Relaxed structures: MgOsO4

The outermost plane of O on both faces of a (010) film of MgOsO4 was replaced by S or Se. The film has 24 atoms in its cell. They relaxed, at the in-plane lattice that an earlier step gave it.

A (010) film of MgOsO4, about 13 Å thick ({110} on the underlying tetragonal axes), relaxed in PBEsol:
24
Lattice="3.1271 0 0 0 6.3992 0 0 0 25.1904" pbc="T T F"
O 0 0 6.439
Os 1.564 0 7.58
O 1.564 1.85 7.601
O 1.564 4.549 7.601
Mg 0 3.2 7.863
O 0 0 8.824
O 0 3.2 9.826
Mg 0 0 10.883
O 1.564 1.399 10.972
Os 1.564 3.2 11.042
O 1.564 5.001 10.972
O 0 3.2 12.253
O 0 0 12.937
Os 1.564 0 14.148
O 1.564 1.801 14.219
O 1.564 4.598 14.219
Mg 0 3.2 14.307
O 0 0 15.365
O 0 3.2 16.367
Mg 0 0 17.327
O 1.564 1.35 17.589
Os 1.564 3.2 17.61
O 1.564 5.049 17.589
O 0 3.2 18.751

A (010) film of MgOsO4, about 13 Å thick ({110} on the underlying tetragonal axes), relaxed in r2SCAN:
24
Lattice="3.1271 0 0 0 6.3992 0 0 0 25.1904" pbc="T T F"
O 0 0 6.431
Os 1.564 0 7.589
O 1.564 1.84 7.61
O 1.564 4.559 7.61
Mg 0 3.2 7.864
O 0 0 8.84
O 0 3.2 9.816
Mg 0 0 10.883
O 1.564 1.406 10.972
Os 1.564 3.2 11.041
O 1.564 4.994 10.972
O 0 3.2 12.261
O 0 0 12.929
Os 1.564 0 14.149
O 1.564 1.794 14.219
O 1.564 4.605 14.219
Mg 0 3.2 14.307
O 0 0 15.375
O 0 3.2 16.35
Mg 0 0 17.327
O 1.564 1.36 17.581
Os 1.564 3.2 17.602
O 1.564 5.04 17.581
O 0 3.2 18.759

A (010) film of MgOsO4, about 13 Å thick ({110} on the underlying tetragonal axes), with S for the outermost O, spin-polarized, relaxed in PBEsol:
24
Lattice="3.1271 0 0 0 6.3992 0 0 0 25.3049" pbc="T T F"
S 0 0 5.85
Os 1.564 0 7.505
O 1.564 1.862 7.672
O 1.564 4.537 7.672
Mg 0 3.2 7.971
O 0 0 8.843
O 0 3.2 9.927
Mg 0 0 10.887
O 1.564 1.401 11.043
O 1.564 4.999 11.043
Os 1.564 3.2 11.135
O 0 3.2 12.342
O 0 0 12.962
Os 1.564 0 14.17
O 1.564 1.799 14.262
O 1.564 4.6 14.262
Mg 0 3.2 14.418
O 0 0 15.378
O 0 3.2 16.462
Mg 0 0 17.333
O 1.564 1.338 17.633
O 1.564 5.062 17.633
Os 1.564 3.2 17.8
S 0 3.2 19.455

A (010) film of MgOsO4, about 13 Å thick ({110} on the underlying tetragonal axes), with S for the outermost O, spin-polarized, relaxed in r2SCAN:
24
Lattice="3.1271 0 0 0 6.3992 0 0 0 25.3049" pbc="T T F"
S 0 0 5.843
Os 1.564 0 7.511
O 1.564 1.862 7.684
O 1.564 4.537 7.684
Mg 0 3.2 7.971
O 0 0 8.847
O 0 3.2 9.919
Mg 0 0 10.89
O 1.564 1.407 11.039
O 1.564 4.993 11.039
Os 1.564 3.2 11.133
O 0 3.2 12.35
O 0 0 12.955
Os 1.564 0 14.172
O 1.564 1.793 14.266
O 1.564 4.606 14.266
Mg 0 3.2 14.415
O 0 0 15.386
O 0 3.2 16.458
Mg 0 0 17.333
O 1.564 1.338 17.621
O 1.564 5.062 17.621
Os 1.564 3.2 17.794
S 0 3.2 19.462

A (010) film of MgOsO4, about 13 Å thick ({110} on the underlying tetragonal axes), with Se for the outermost O, spin-polarized, relaxed in PBEsol:
24
Lattice="3.1271 0 0 0 6.3992 0 0 0 25.3049" pbc="T T F"
Se 0 0 5.669
Os 1.564 0 7.514
O 1.564 1.863 7.664
O 1.564 4.536 7.664
Mg 0 3.2 7.964
O 0 0 8.845
O 0 3.2 9.918
Mg 0 0 10.899
O 1.564 1.4 11.039
O 1.564 4.999 11.039
Os 1.564 3.2 11.128
O 0 3.2 12.336
O 0 0 12.969
Os 1.564 0 14.177
O 1.564 1.8 14.266
O 1.564 4.599 14.266
Mg 0 3.2 14.406
O 0 0 15.386
O 0 3.2 16.46
Mg 0 0 17.341
O 1.564 1.337 17.641
O 1.564 5.063 17.641
Os 1.564 3.2 17.791
Se 0 3.2 19.636

A (010) film of MgOsO4, about 13 Å thick ({110} on the underlying tetragonal axes), with Se for the outermost O, spin-polarized, relaxed in r2SCAN (doubtful):
24
Lattice="3.1271 0 0 0 6.3992 0 0 0 25.3049" pbc="T T F"
Se 0 0 5.652
Os 1.564 0 7.531
O 1.564 1.864 7.682
O 1.564 4.535 7.682
Mg 0 3.2 7.961
O 0 0 8.84
O 0 3.2 9.909
Mg 0 0 10.908
O 1.564 1.405 11.03
O 1.564 4.995 11.03
Os 1.564 3.2 11.123
O 0 3.2 12.341
O 0 0 12.963
Os 1.564 0 14.182
O 1.564 1.795 14.275
O 1.564 4.604 14.275
Mg 0 3.2 14.397
O 0 0 15.396
O 0 3.2 16.465
Mg 0 0 17.344
O 1.564 1.336 17.623
O 1.564 5.064 17.623
Os 1.564 3.2 17.774
Se 0 3.2 19.653
